Relaxed surfaces of Nb7O8H2Ba2 (I4/mmm)

Miller indices refer to the conventional cell with roughly a = 4.2 Å, c = 29.7 Å. A slab's termination, or an adsorbate's site, needn't be the most stable one. Unless it was free, the lattice is the bulk crystal's, which may come from another functional.

A (001) slab (2 Ba, 2 H, 7 Nb and 8 O atoms), relaxed in r2SCAN:
19
Lattice="4.2465 0 0 0 4.2465 0 0 0 28.1615" pbc="T T F"
H 0 0 8.013
Ba 2.123 2.123 8.218
O 2.123 0 9.845
O 0 2.123 9.845
Nb 0 0 10.033
Nb 2.123 0 11.966
Nb 0 2.123 11.966
O 2.123 2.123 12.017
Nb 0 0 14.081
O 2.123 0 14.081
O 0 2.123 14.081
O 2.123 2.123 16.144
Nb 2.123 0 16.196
Nb 0 2.123 16.196
Nb 0 0 18.129
O 2.123 0 18.316
O 0 2.123 18.316
Ba 2.123 2.123 19.943
H 0 0 20.149
